Relaxed structures from a DFT study of Ru substituting for Al at the coincidence interface of RuAl(110) with Ti(0001)

They can include metastable forms and reference structures, such as a clean host or a free molecule. Learned potentials proposed many of the starting structures, and made any amorphous part.

A slab (Al59Ru61Ti72, net moment 20.7 μB), relaxed in r2SCAN with the first 38 atoms held:
192
Lattice="8.9482 4.2182 0 -2.9827 12.6547 0 0 0 32.91" pbc="T T F"
Ti -0.05 1.439 13.501
Ti 7.728 8.187 13.545
Ti 4.975 8.47 13.54
Ti 6.72 10.925 13.5
Ti 3.974 11.203 13.536
Ti 5.659 13.474 13.548
Ti 2.778 13.701 13.467
Ti -0.127 13.909 13.457
Ti 6.041 5.853 13.583
Ti 3.259 6.085 13.623
Ti 0.498 6.358 13.594
Ti 2.273 8.807 13.621
Ti -0.477 9.043 13.622
Ti 1.592 3.727 13.684
Ti 1.17 11.446 13.688
Ti -1.696 11.624 13.747
Ti 4.458 3.516 13.753
Ti 4.365 16.001 13.763
Ru 5.856 7.551 15.637
Ru 5.816 11.782 15.647
Ru -0.094 3.385 15.675
Ru -0.136 7.584 15.672
Ru 2.866 7.565 15.673
Ru 2.815 11.728 15.696
Ru 5.859 3.344 15.783
Ru 2.894 3.369 15.753
Ru -0.166 11.747 15.761
Ru 5.826 15.987 15.783
Al 1.38 1.241 15.922
Al 1.354 13.876 15.913
Al 4.407 5.44 16.011
Al 7.379 5.45 15.969
Al 1.424 5.458 16.01
Al -1.681 9.682 16.003
Al 1.304 9.677 16.021
Al 4.324 9.673 15.977
Al 7.343 9.678 15.965
Al 4.301 13.88 15.953
Ru 7.406 5.076 5.041
Ti 1.383 2.127 6.403
Ti 4.97 6.778 6.369
Ti 4.194 14.531 6.403
Ti 3.148 4.498 6.541
Ti 0.363 4.778 6.482
Ti 2.084 7.141 6.517
Ti -0.767 7.355 6.527
Ti 6.487 9.241 6.484
Ti 3.701 9.4 6.53
Ti 0.899 9.692 6.54
Ti -1.918 9.925 6.483
Ti 5.308 11.854 6.465
Ti 2.54 12.05 6.495
Ti -0.298 12.242 6.494
Ti 1.31 14.634 6.478
Ti 5.995 4.3 6.735
Ti 5.815 16.721 6.68
Ti 7.636 6.637 6.75
Ti 1.68 3.747 8.728
Ti 3.426 6.159 8.706
Ti 0.616 6.37 8.74
Ti 5.073 8.415 8.713
Ti 6.682 10.863 8.717
Ti 3.901 11.046 8.72
Ti 5.535 13.461 8.685
Ti 2.766 13.69 8.665
Ti -0.122 13.884 8.685
Ti 7.876 8.358 8.82
Ti 2.227 8.729 8.815
Ti -0.578 8.968 8.772
Ti 1.087 11.331 8.765
Ti -1.705 11.503 8.828
Ti 0.108 1.452 8.883
Ti 4.491 3.542 8.865
Ti 6.143 5.909 8.927
Ti 4.379 15.972 8.928
Ti 1.493 2.208 11.218
Ti 4.766 6.881 11.231
Ti -0.78 7.373 11.208
Ti 6.462 9.261 11.228
Ti 3.683 9.514 11.231
Ti -1.925 9.932 11.239
Ti 5.331 11.855 11.184
Ti 2.503 12.045 11.217
Ti 4.205 14.373 11.223
Ti 1.355 14.61 11.207
Ti 3.146 4.515 11.311
Ti 0.348 4.775 11.276
Ti 7.58 6.634 11.251
Ti 1.997 7.137 11.27
Ti 0.879 9.747 11.255
Ti -0.309 12.253 11.264
Ti 5.829 16.679 11.334
Ti 5.971 4.25 11.357
Ru -0.113 1.239 17.97
Al 1.374 3.343 17.972
Al 4.359 3.337 17.994
Ru -0.125 5.447 17.99
Ru 2.873 5.448 18.009
Ru 5.862 5.453 17.995
Al -1.635 7.554 17.956
Al 1.362 7.557 17.961
Al 4.358 7.56 17.953
Al 7.342 7.562 17.951
Ru -0.148 9.664 18.011
Ru 2.851 9.664 18.002
Ru 5.839 9.665 17.982
Al -1.631 11.775 17.997
Al 1.354 11.771 17.977
Al 4.332 11.769 17.955
Ru -0.127 13.884 17.953
Ru 2.841 13.874 17.962
Ru 5.812 13.876 17.988
Al 4.347 15.992 18.006
Al 1.374 1.229 20.082
Ru -0.123 3.337 20.082
Ru 2.862 3.338 20.098
Ru 5.837 3.335 20.107
Al 1.362 5.446 20.11
Al 4.355 5.45 20.105
Al 7.34 5.446 20.104
Ru -0.13 7.552 20.078
Ru 2.856 7.557 20.077
Ru 5.844 7.557 20.075
Al -1.63 9.659 20.104
Al 1.362 9.663 20.114
Al 4.349 9.663 20.112
Al 7.327 9.665 20.109
Ru -0.135 11.77 20.1
Ru 2.85 11.773 20.087
Ru 5.83 11.772 20.078
Al 1.355 13.88 20.08
Al 4.335 13.882 20.101
Ru 5.839 15.992 20.107
Ru -0.106 1.216 22.196
Al 1.368 3.339 22.199
Al 4.359 3.338 22.239
Ru -0.128 5.446 22.22
Ru 2.856 5.447 22.21
Ru 5.824 5.434 22.202
Al -1.621 7.554 22.187
Al 1.363 7.555 22.189
Al 4.348 7.556 22.186
Al 7.33 7.553 22.183
Ru -0.13 9.663 22.212
Ru 2.855 9.663 22.221
Ru 5.838 9.664 22.223
Al -1.632 11.772 22.239
Al 1.358 11.771 22.201
Al 4.346 11.776 22.185
Ru -0.128 13.882 22.2
Ru 2.833 13.894 22.197
Ru 5.85 13.895 22.202
Al 4.346 15.991 22.224
Al 7.336 5.498 24.177
Al 4.339 13.831 24.177
Al 1.397 1.239 24.302
Ru -0.12 3.337 24.294
Ru 2.865 3.345 24.313
Al 1.369 5.444 24.319
Al 4.32 5.458 24.304
Ru -0.129 7.547 24.297
Ru 2.856 7.563 24.297
Ru 5.834 7.553 24.295
Al -1.594 9.652 24.305
Al 1.358 9.666 24.319
Al 4.348 9.664 24.323
Al 7.327 9.664 24.323
Ru -0.139 11.766 24.314
Ru 2.846 11.773 24.295
Ru 5.841 11.775 24.296
Al 1.33 13.872 24.303
Ru 5.888 3.339 24.493
Ru 5.786 15.99 24.493
Ru -0.248 1.105 26.292
Ru 5.973 5.327 26.29
Al 7.337 7.59 26.346
Al 4.338 11.738 26.346
Ru 2.975 14.005 26.293
Ru 5.702 14 26.291
Al 1.313 3.294 26.378
Ru 2.829 5.444 26.42
Ru -0.132 5.469 26.414
Al 4.384 7.495 26.38
Al -1.657 7.615 26.381
Al 1.363 7.555 26.377
Ru 2.859 9.64 26.414
Ru -0.103 9.665 26.421
Ru 5.838 9.664 26.419
Al 1.414 11.815 26.378
Ru -0.128 13.882 26.43
Al 4.235 3.348 26.48
Al -1.509 11.761 26.48
